Relaxed crystal structures

Ba6N3Br2F (P-3m1), relaxed in r2SCAN:
{"group": "P-3m1", "cell": {"a": 4.091, "c": 22.436}, "sites": [["Ba", "2c", 0, 0, 0.2898], ["Ba", "2d", "1/3", "2/3", 0.0657], ["Ba", "2d", "1/3", "2/3", 0.5785], ["N", "1a", 0, 0, 0], ["N", "2d", "1/3", "2/3", 0.3556], ["Br", "2d", "1/3", "2/3", 0.8222], ["F", "1b", 0, 0, 0.5]]}

Sr6N3HBr2 (P-3m1), relaxed in r2SCAN:
{"group": "P-3m1", "cell": {"a": 3.894, "c": 20.958}, "sites": [["Sr", "2c", 0, 0, 0.2877], ["Sr", "2d", "1/3", "2/3", 0.0639], ["Sr", "2d", "1/3", "2/3", 0.5845], ["N", "1a", 0, 0, 0], ["N", "2d", "1/3", "2/3", 0.3515], ["H", "1b", 0, 0, 0.5], ["Br", "2d", "1/3", "2/3", 0.8242]]}

Ba6N3Br2F (C2/m), relaxed in r2SCAN:
{"group": "C2/m", "cell": {"a": 7.255, "b": 12.156, "c": 7.84, "beta": 105.93}, "sites": [["Ba", "4i", 0.3044, 0, 0.2834], ["Ba", "8j", 0.2757, 0.3404, 0.3153], ["N", "2c", 0, 0, 0.5], ["N", "4h", 0, 0.6622, 0.5], ["Br", "4g", 0, 0.1714, 0], ["F", "2b", 0, 0.5, 0]]}
